Relaxed structures: amorphous SiO2/HfO2 with an oxide layer of 50% B and 50% Ho

Each slab has the added oxide between SiO2 below and HfO2 above. Learned potentials melted, quenched and relaxed it. DFT then relaxed only its middle, for up to 12 steps.

A slab (B4Hf24Ho4O108Si24), relaxed in r2SCAN:
164
Lattice="10.5 0 0 0 10.5 0 0 0 29" pbc="T T F"
O 4.651 5.591 5.343
O 7.371 4.934 5.371
O 1.428 1.684 5.618
O 9.384 2.866 5.612
O 2.756 3.813 5.579
O 6.246 7.569 5.557
O 9.777 0.232 5.882
Si 6.162 5.963 5.86
O 4.251 1.66 6.045
Si 10.389 1.69 6.186
O 6.855 2.518 6.222
Si 8.045 3.649 6.199
Si 3.29 5.213 6.161
O 2.093 6.323 6.174
O 6.211 10.37 6.183
Si 2.782 2.344 6.267
O 8.3 8.687 6.331
O 0.492 8.458 6.521
Si 6.706 8.83 6.503
Si 5.757 1.38 6.658
Si 9.676 9.382 6.766
Si 1.117 7.121 7.212
O 6.214 5.723 7.465
O 8.59 4.231 7.639
O 3.717 4.89 7.691
O 10.267 6.33 7.698
O 10.495 1.789 7.818
O 2.528 2.356 7.885
O 6.161 8.542 8
O 5.701 1.542 8.271
O 9.468 9.701 8.337
O 0.676 4.146 8.503
Si 9.78 4.975 8.464
Si 5.046 5.304 8.497
O 2.06 7.514 8.483
Si 1.121 2.605 8.659
O 5.674 4.031 9.284
O 4.78 6.695 9.342
Si 5.283 8.272 9.35
O 4.117 9.434 9.437
O 1.451 10.103 9.454
Si 5.979 2.453 9.583
Si 10.359 9.751 9.675
O 9.339 5.299 9.986
Si 1.482 7.512 10.048
O 1.243 2.054 10.138
O 7.497 2.059 10.103
O 10.494 8.195 10.187
Si 2.815 9.803 10.381
O 9.517 0.235 10.646
O 1.312 6.051 10.748
O 6.174 8.438 10.707
O 4.954 2.048 10.75
O 2.511 8.293 11.002
Si 8.233 1.089 11.19
Si 10.41 5.33 11.195
O 2.88 0.352 11.558
Si 1.424 2.634 11.603
O 0.396 3.871 11.612
O 7.169 0.064 11.831
O 2.856 3.308 11.896
Si 4.447 2.751 12.12
Si 6.396 9.191 12.121
O 5.069 4.215 12.337
O 8.818 2.007 12.384
O 9.895 5.889 12.599
O 0.931 1.829 12.91
O 4.986 9.409 12.961
O 7.629 4.782 13.228
O 7.179 8.255 13.228
Ho 2.784 5.29 13.3
O 4.494 1.807 13.377
O 4.429 6.55 13.484
Si 9.926 2.087 13.55
Ho 3.142 0.212 13.72
Si 9.099 5.018 13.77
Hf 5.821 4.863 14.103
O 9.827 3.584 14.213
O 1.17 9.909 14.164
Hf 5.194 8.054 14.467
O 9.79 0.874 14.606
B 10.438 10.111 14.567
O 3.851 4.284 14.789
O 1.643 6.033 14.962
O 9.187 6.046 15.003
Hf 8.164 7.731 15.033
O 6.414 6.56 15.162
O 9.683 9.087 15.166
O 6.531 3.681 15.523
O 2.728 1.499 15.646
O 3.787 8.863 15.689
O 6.581 9.047 15.71
B 1.384 6.195 16.233
B 1.621 1.359 16.384
Ho 3.359 3.511 16.674
O 0.967 2.523 16.807
O 1.226 7.34 17.01
B 4.072 8.875 17.029
O 1.27 0.226 17.129
O 1.307 5.059 17.175
O 8.381 7.811 17.152
Hf 6.669 3.936 17.382
O 4.902 5.051 17.405
Ho 10.294 9.042 17.389
O 8.496 5.12 17.474
O 4.816 9.967 17.548
O 8.489 10.388 17.477
Hf 6.859 9.27 17.628
O 8.297 2.647 17.733
Hf 10.041 3.759 17.716
O 5.447 2.395 17.792
O 3.916 7.804 17.867
O 3.039 2.321 18.673
Hf 4.655 1.002 18.924
Hf 4.886 6.339 18.886
Hf 1.25 6.354 18.897
Hf 8.347 6.552 18.854
O 6.568 7.686 18.891
Hf 8.605 1.135 18.983
Hf 1.44 1.193 18.992
O 10.133 7.593 19.094
O 10.299 2.436 19.2
O 6.661 0.188 19.342
O 10.251 5.053 19.353
O 6.656 5.154 19.387
O 3.067 5.53 19.432
O 10.219 10.382 19.405
O 2.992 10.389 19.491
O 1.377 1.117 21.07
O 4.871 1.115 21.064
O 8.38 1.118 21.063
O 1.377 6.365 21.067
O 4.874 6.366 21.067
O 8.378 6.369 21.064
O 1.375 3.843 21.261
O 4.872 3.844 21.256
O 8.374 3.846 21.257
O 1.377 9.092 21.259
O 4.873 9.094 21.263
O 8.377 9.098 21.259
Hf 6.625 10.211 21.55
Hf 3.123 4.964 21.552
Hf 6.623 4.963 21.55
Hf 10.124 4.963 21.55
Hf 3.124 10.213 21.556
Hf 10.128 10.214 21.551
Hf 4.873 2.378 22.646
Hf 8.374 2.377 22.645
Hf 1.375 7.628 22.65
Hf 8.376 7.63 22.647
Hf 1.374 2.379 22.652
Hf 4.875 7.627 22.651
O 3.126 1.089 23.025
O 6.626 1.088 23.015
O 10.125 1.088 23.022
O 3.124 6.338 23.022
O 6.626 6.339 23.019
O 10.125 6.34 23.018
O 3.124 3.53 23.078
O 6.622 3.528 23.072
O 10.122 3.529 23.076
O 3.123 8.78 23.082
O 6.625 8.779 23.076
O 10.125 8.781 23.076

A slab (B4Hf24Ho4O108Si24), relaxed in r2SCAN:
164
Lattice="10.5 0 0 0 10.5 0 0 0 29" pbc="T T F"
O 0.847 8.879 5.155
O 0.932 1.259 5.37
O 0.265 6.257 5.482
O 2.784 7.264 5.497
Si 1.23 7.497 5.925
Si 0.783 10.255 6.006
O 1.045 3.868 6.075
O 8.918 4.305 6.144
O 5.348 8.243 6.107
O 4.71 5.647 6.235
Si 10.377 4.962 6.388
Si 4.135 7.156 6.354
Si 1.398 2.364 6.499
O 9.794 10.191 6.602
O 8.168 1.87 6.725
O 2.973 2.084 6.801
O 4.761 0.127 6.891
O 6.418 3.913 6.922
O 2.071 10.156 7.024
Si 7.937 3.423 7.099
O 7.31 9.97 7.107
Si 5.804 9.42 7.175
Si 8.584 0.428 7.349
Si 3.33 0.616 7.431
Si 5.347 4.935 7.55
O 1.03 7.616 7.554
O 0.608 2.029 7.88
O 3.703 7.353 7.913
O 10.328 5.417 7.951
O 4.253 4.157 8.46
O 5.888 6.121 8.573
O 8.192 3.64 8.672
Si 0.256 6.779 8.719
O 5.713 8.797 8.679
O 9.165 0.664 8.871
O 3.46 0.611 9.038
Si 4.938 7.411 8.969
Si 0.01 1.508 9.285
O 9.574 7.607 9.47
O 1.403 6.205 9.704
O 1.134 0.709 10.101
Si 4.078 3.733 10.096
O 10.124 2.799 10.182
Si 8.606 3.346 10.188
Si 2.715 0.86 10.444
O 3.01 2.562 10.491
O 4.527 7.596 10.493
O 5.508 3.449 10.743
O 7.709 2.162 10.798
Si 8.864 8.292 10.814
O 7.407 8.942 10.773
O 3.611 5.261 10.998
O 8.427 4.683 11.061
Si 1.845 5.838 11.19
O 9.962 9.351 11.388
O 6.196 5.998 11.628
O 3.063 10.242 11.601
Si 6.349 2.35 11.655
Si 4.675 6.484 11.691
O 5.562 0.995 11.761
O 1.16 4.63 11.891
O 8.702 7.087 11.916
Ho 5.646 9.455 11.862
Si 7.772 5.789 12.034
O 1.976 7.214 11.958
O 0.178 1.167 12.712
Si 10.123 10.191 12.752
O 4.376 7.475 12.909
O 6.856 2.936 13.094
O 3.593 3.009 13.149
Ho 1.251 2.976 13.173
Hf 2.518 8.677 13.215
O 7.74 5.334 13.573
O 8.678 10.062 13.59
O 0.663 9.385 13.776
O 9.542 3.49 13.898
Si 7.949 3.765 13.961
O 6.375 9.479 14.004
B 7.696 9.314 14.285
O 3.627 9.623 14.518
Si 3.995 2.687 14.647
O 2.035 7.161 14.714
B 1.639 5.976 14.8
O 1.23 4.782 14.932
O 2.49 2.067 15.134
O 5.172 1.641 15.241
O 8.148 8.577 15.342
O 4.324 4.097 15.456
O 7.597 3.623 15.566
Ho 9.946 10.022 15.693
Hf 5.045 10.12 15.757
O 9.16 1.487 15.937
Ho 9.895 3.864 16.098
O 6.963 10.49 16.622
Hf 7.37 1.91 16.654
B 4.283 4.211 16.814
Hf 2.258 1.463 17.005
O 0.982 10.471 17.174
O 0.751 2.815 17.336
O 5.354 8.662 17.281
O 3.886 0.288 17.383
O 9.785 5.484 17.431
Hf 7.489 8.558 17.414
O 3.618 3.198 17.506
O 4.854 5.254 17.48
O 9.527 8.862 17.485
O 7.397 6.709 18.244
O 6.079 2.262 18.302
O 8.718 2.387 18.331
O 2.334 8.817 18.881
Hf 0.425 9.269 18.892
Hf 4.203 9.267 18.961
O 2.189 1.8 19.131
Hf 5.778 5.805 19.114
Hf 0.217 2.399 19.175
Hf 9.14 5.87 19.168
Hf 4.122 2.335 19.3
O 7.653 9.092 19.332
O 7.464 4.612 19.602
O 10.326 0.493 19.84
Hf 7.368 2.591 19.783
O 5.009 7.565 19.807
O 10.154 7.588 19.826
O 4.748 0.522 19.902
O 4.939 4.063 19.933
O 10.236 4.184 19.898
B 7.927 9.897 20.341
O 7.529 0.659 20.424
O 3.542 2.423 21.514
O 8.79 2.421 21.51
O 3.537 5.915 21.516
O 8.787 5.915 21.517
O 3.541 9.414 21.517
O 8.789 9.412 21.515
O 0.815 2.417 21.71
O 6.066 2.416 21.706
O 0.813 5.916 21.719
O 6.064 5.915 21.713
O 0.815 9.414 21.713
O 6.065 9.415 21.71
Hf 4.953 0.666 21.999
Hf 10.203 0.666 21.997
Hf 4.949 4.165 21.998
Hf 10.2 4.165 22.003
Hf 4.95 7.663 22
Hf 10.2 7.665 22.006
Hf 2.287 2.416 23.098
Hf 7.537 2.416 23.094
Hf 2.286 5.914 23.102
Hf 7.535 5.914 23.101
Hf 2.286 9.414 23.101
Hf 7.535 9.414 23.098
O 1.14 0.666 23.524
O 3.58 0.668 23.469
O 6.39 0.667 23.524
O 8.829 0.668 23.464
O 1.137 4.164 23.53
O 3.578 4.165 23.472
O 6.387 4.164 23.523
O 8.829 4.164 23.474
O 1.137 7.667 23.533
O 3.577 7.664 23.471
O 6.387 7.666 23.526
O 8.827 7.665 23.476
